Relaxed structures from a DFT study of atomic F adsorbed on bare rutile SnO2(110)

They can include metastable forms and reference structures, such as a clean host or a free molecule. Learned potentials proposed many of the starting structures, and made any amorphous part.

A slab (FO96Sn48, net moment 1 μB), relaxed in r2SCAN+rVV10 with the first 72 atoms held:
145
Lattice="11.7086 0 0 4.0184 10.9974 0 0 0 30" pbc="T T F"
O 7.163 0.916 5
O 9.784 2.749 5
O 12.405 4.582 5
O 3.318 6.415 5
O 5.939 8.248 5
O 8.56 10.081 5
Sn 5.852 0 6.164
Sn 8.473 1.833 6.164
Sn 11.095 3.666 6.164
Sn 13.716 5.498 6.164
Sn 4.628 7.331 6.164
Sn 7.25 9.164 6.164
O 9.682 0.104 6.285
O 4.644 1.728 6.286
O 12.303 1.937 6.285
O 7.265 3.561 6.286
O 3.216 3.77 6.285
O 9.886 5.394 6.286
O 5.837 5.603 6.285
O 12.507 7.226 6.286
O 8.458 7.436 6.285
O 3.42 9.059 6.286
O 11.079 9.269 6.285
O 6.041 10.892 6.286
Sn 11.706 0 6.57
Sn 2.619 1.833 6.57
Sn 5.24 3.666 6.57
Sn 7.861 5.498 6.57
Sn 10.482 7.331 6.57
Sn 13.104 9.164 6.57
O 7.163 0.916 7.616
O 9.784 2.749 7.616
O 12.405 4.582 7.616
O 3.318 6.415 7.616
O 5.939 8.248 7.616
O 8.56 10.08 7.616
O 11.706 0 8.556
O 2.619 1.833 8.556
O 5.24 3.666 8.556
O 7.861 5.499 8.556
O 10.482 7.332 8.556
O 13.103 9.165 8.556
Sn 7.163 0.916 9.634
Sn 9.784 2.749 9.634
Sn 12.405 4.582 9.634
Sn 3.317 6.415 9.634
Sn 5.939 8.248 9.634
Sn 8.56 10.081 9.634
O 9.226 0.756 9.745
O 5.099 1.077 9.744
O 11.848 2.589 9.745
O 7.72 2.91 9.744
O 2.76 4.421 9.745
O 10.341 4.743 9.744
O 5.381 6.254 9.745
O 12.962 6.576 9.744
O 8.002 8.087 9.745
O 3.875 8.409 9.744
O 10.623 9.92 9.745
O 6.496 10.242 9.744
Sn 1.308 0.916 9.898
Sn 3.929 2.749 9.898
Sn 6.551 4.582 9.898
Sn 9.172 6.415 9.898
Sn 11.793 8.248 9.898
Sn 14.414 10.081 9.898
O 11.706 0 11.166
O 2.619 1.833 11.166
O 5.24 3.666 11.166
O 7.861 5.498 11.166
O 10.482 7.331 11.166
O 13.104 9.164 11.166
O 7.185 0.931 11.725
O 9.784 2.749 11.745
O 12.383 4.567 11.725
O 3.318 6.417 11.716
O 5.938 8.249 11.719
O 8.558 10.081 11.716
Sn 5.859 0.005 12.97
Sn 8.489 1.844 13.049
Sn 11.078 3.655 13.049
Sn 13.708 5.494 12.97
Sn 4.626 7.331 12.986
Sn 7.251 9.166 12.986
O 4.683 1.673 13.124
O 3.176 3.826 13.124
O 5.797 5.662 13.141
O 12.545 7.171 13.124
O 8.416 7.493 13.141
O 3.461 9.004 13.142
O 11.04 9.325 13.124
O 6.08 10.835 13.142
Sn 11.707 -0.001 13.246
O 9.649 0.153 13.162
Sn 2.623 1.834 13.236
O 12.269 1.985 13.162
O 7.299 3.514 13.161
Sn 5.236 3.665 13.237
O 9.918 5.346 13.161
Sn 7.86 5.5 13.246
Sn 10.484 7.335 13.238
Sn 13.101 9.161 13.236
O 7.14 0.9 14.321
O 12.428 4.598 14.321
O 3.318 6.416 14.329
O 5.938 8.248 14.329
O 8.559 10.081 14.329
O 9.784 2.75 14.414
O 2.663 1.816 15.25
O 5.198 3.684 15.252
O 7.834 5.538 15.275
O 10.48 7.377 15.252
O 13.104 9.117 15.25
O 4.043 10.959 15.277
Sn 7.158 0.913 16.304
Sn 12.409 4.585 16.304
Sn 3.319 6.417 16.314
Sn 5.939 8.248 16.309
Sn 8.557 10.08 16.314
O 9.166 0.76 16.485
O 11.864 2.647 16.485
Sn 9.783 2.75 16.505
O 7.703 2.851 16.487
O 10.403 4.738 16.487
O 5.13 1.018 16.606
O 2.728 4.482 16.606
O 5.352 6.312 16.62
O 13.007 6.526 16.606
O 7.958 8.134 16.62
O 3.919 8.364 16.62
O 10.578 9.971 16.606
O 6.522 10.185 16.62
Sn 1.327 0.953 16.653
Sn 3.93 2.751 16.722
Sn 6.535 4.548 16.657
Sn 9.209 6.419 16.657
Sn 11.792 8.248 16.722
Sn 14.373 10.076 16.653
O 2.619 1.818 17.875
O 5.24 3.682 17.876
O 7.852 5.511 17.871
O 10.467 7.337 17.876
O 13.118 9.16 17.875
O 4.026 10.984 17.873
F 9.788 2.744 18.426
